Relaxed surfaces of CuZr6Bi6S19Cl5 (Pmn21)

Miller indices refer to the conventional cell with roughly a = 11.4 Å, b = 13.0 Å, c = 12.2 Å. A slab's termination, or an adsorbate's site, needn't be the most stable one. Unless it was free, the lattice is the bulk crystal's, which may come from another functional.

A (110) slab (36 Bi, 30 Cl, 6 Cu, 114 S and 36 Zr atoms), relaxed in r2SCAN+rVV10 with the first 94 atoms held:
222
Lattice="12.216 0 0 0 17.3144 0 0 0 43.4471" pbc="T T F"
S 5.757 9.996 16.46
S 6.354 1.474 16.578
Zr 1.356 4.447 16.652
S 8.41 7.401 16.697
S 3.808 16.082 16.691
Zr 10.855 1.711 16.785
Cl 5.819 4.833 16.955
S 6.474 13.462 16.977
S 9.064 10.942 17.288
Bi 7.895 16.813 17.266
S 2.956 2.615 17.577
Bi 1.787 14.058 17.599
S 0.366 0.095 17.888
Cl 11.927 8.724 17.911
Zr 4.747 11.846 18.08
S 2.302 6.156 18.169
Zr 7.464 9.11 18.214
S 9.916 14.789 18.175
S 0.246 12.083 18.288
S 11.865 3.561 18.405
Bi 10.272 6.674 18.598
S 9.306 1.074 18.784
S 3.198 9.949 18.975
Bi 4.144 4.364 19.109
S 5.743 7.491 19.305
Cl 6.303 16.186 19.414
Zr 1.356 1.939 19.515
S 8.398 4.854 19.538
S 3.691 13.513 19.54
Cu 11.274 13.523 19.549
Zr 10.884 16.504 19.642
S 6.474 10.966 19.827
Cl 5.819 2.291 19.858
S 9.054 8.396 20.139
Bi 7.974 14.172 20.117
Bi 1.787 11.661 20.336
S 2.946 0.125 20.477
Cl 11.925 6.222 20.737
S 0.421 14.921 20.773
S 2.302 3.668 21.009
Zr 7.456 6.544 21.018
Zr 4.776 9.347 20.956
S 9.916 12.328 20.985
Cl 0.195 9.615 21.241
S 11.851 1.071 21.264
Bi 10.272 4.162 21.466
S 9.281 15.868 21.602
S 3.173 7.488 21.845
Bi 4.164 1.879 21.981
S 5.743 4.97 22.183
Cl 6.303 13.741 22.206
S 8.41 2.373 22.438
Zr 1.348 16.812 22.429
S 3.808 11.027 22.462
Zr 10.884 14.009 22.491
S 6.529 8.435 22.674
Cl 5.817 17.133 22.71
S 9.054 5.917 22.97
Bi 7.895 11.694 23.111
Bi 1.866 9.184 23.33
S 2.946 14.96 23.308
Cl 11.927 3.751 23.589
S 0.366 12.39 23.62
Zr 4.776 6.852 23.805
S 2.29 1.187 23.909
Zr 7.464 4.103 23.932
Cu 5.166 9.833 23.899
S 9.799 9.843 23.907
Cl 0.195 7.17 24.033
S 11.851 15.865 24.142
Bi 10.252 1.678 24.338
S 9.306 13.407 24.472
S 3.198 4.967 24.663
Bi 4.164 16.682 24.849
S 5.757 2.481 25.042
S 6.354 11.273 25.159
Zr 1.356 14.246 25.233
S 3.808 8.567 25.272
S 8.41 17.2 25.278
Zr 10.855 11.51 25.367
Cl 5.819 14.632 25.537
S 6.474 5.946 25.559
Bi 7.895 9.298 25.848
S 9.064 3.427 25.87
Bi 1.787 6.543 26.181
S 2.956 12.414 26.159
Cl 11.927 1.209 26.492
S 0.366 9.894 26.47
Zr 4.747 4.331 26.662
Zr 7.464 1.595 26.795
S 9.916 7.274 26.757
S 2.302 15.955 26.75
S 0.246 4.568 26.869
S 11.865 13.36 26.987
S 3.452 2.45 7.415
S 6.233 0.437 7.97
S 8.554 15.134 8.061
Bi 2.249 4.112 8.842
Cl 0.462 14.781 8.941
Zr 4.631 1.573 9.388
S 0.23 7.645 9.428
Cl 3.007 10.345 9.5
S 0.409 2.435 9.588
S 9.898 5.103 9.635
Zr 7.241 16.362 9.716
Bi 10.072 14.187 9.84
S 11.886 11.269 10.064
S 3.071 17.283 10.455
Cl 6.627 6.729 10.564
Bi 1.577 12.837 10.663
S 3.902 3.608 10.782
S 5.628 14.82 10.758
Cu 11.272 3.723 10.861
Zr 1.172 9.375 10.867
S 8.375 12.288 10.965
Zr 11.106 6.565 11.162
S 6.423 1.005 11.301
Bi 7.917 4.754 11.414
S 8.984 15.863 11.563
Bi 1.818 1.909 11.736
S 2.92 7.682 11.904
S 0.506 5.029 12.223
Cl 12.078 13.921 12.309
S 9.916 2.577 12.361
Zr 4.774 16.777 12.418
Zr 7.422 13.97 12.452
Cl 0.211 17.243 12.597
S 1.912 11.124 12.713
S 11.787 8.506 12.767
Bi 10.283 11.64 12.877
S 9.35 6.13 13.065
S 3.121 14.951 13.311
Bi 3.941 9.573 13.364
Cl 6.264 3.947 13.634
S 5.721 12.427 13.631
S 8.448 9.907 13.82
S 3.79 1.194 13.868
Zr 10.85 4.151 13.912
Zr 1.393 7.008 13.857
Cl 5.756 7.422 14.09
S 6.509 15.891 14.114
S 9.044 13.432 14.377
Bi 7.852 1.968 14.471
S 2.967 5.172 14.73
Bi 1.861 16.715 14.783
S 0.377 2.583 15.044
Cl 11.82 11.307 15.118
Zr 4.764 14.33 15.237
Cu 5.178 0.025 15.319
S 9.785 0.069 15.327
S 2.365 8.786 15.302
Zr 7.47 11.619 15.367
Cl 0.155 14.718 15.508
S 11.884 6.073 15.554
Bi 10.266 9.172 15.759
S 9.301 3.617 15.888
S 3.184 12.459 16.093
Bi 4.253 6.886 16.234
Bi 10.361 16.47 27.213
S 9.292 10.896 27.354
S 3.193 2.425 27.559
Bi 4.158 14.184 27.688
Cl 6.263 8.637 27.939
S 5.776 17.283 27.893
S 3.677 5.973 28.12
Cu 11.286 6.016 28.128
Zr 1.362 11.737 28.08
S 8.473 14.57 28.145
Zr 10.872 9.026 28.21
Cl 5.712 12.049 28.329
S 6.485 3.459 28.403
S 9.075 0.869 28.718
Bi 7.969 6.641 28.664
Bi 1.744 4.073 28.976
S 2.936 9.924 29.07
S 0.401 7.465 29.333
Cl 11.864 15.934 29.357
Zr 4.742 1.89 29.535
S 9.898 4.847 29.579
S 2.34 13.449 29.628
Zr 7.501 16.348 29.59
Cl 0.156 2.095 29.813
S 11.829 10.929 29.816
S 9.229 8.405 30.136
Bi 10.049 13.783 30.083
S 3.242 17.226 30.382
Bi 4.175 11.716 30.57
S 8.02 12.232 30.734
S 5.679 14.85 30.68
Cl 6.319 6.113 30.85
Zr 10.882 6.579 31.029
Zr 1.314 9.386 30.995
S 3.808 3.465 31.086
Cl 5.97 9.435 31.138
S 6.614 1.013 31.224
S 9.028 15.674 31.543
Bi 7.926 4.132 31.711
S 2.876 7.493 31.884
Bi 1.809 1.288 32.033
S 0.315 5.037 32.146
Zr 4.998 16.791 32.285
S 2.267 11.068 32.482
Cu 5.164 2.318 32.586
Zr 7.28 13.981 32.58
S 10.01 2.433 32.665
S 11.736 8.536 32.689
Bi 7.685 10.519 32.784
Cl 0.519 16.627 32.883
S 9.179 6.073 32.992
S 5.778 12.086 33.383
Bi 3.964 9.168 33.607
Zr 1.133 6.994 33.731
S 3.79 0.938 33.812
S 6.517 3.607 33.859
Cl 9.115 13.011 33.947
S 6.338 15.711 34.019
Zr 10.739 4.469 34.059
Cl 6.57 8.575 34.507
Bi 8.357 1.93 34.605
S 2.446 8.222 35.386
S 0.125 5.604 35.477
S 9.56 3.591 36.032
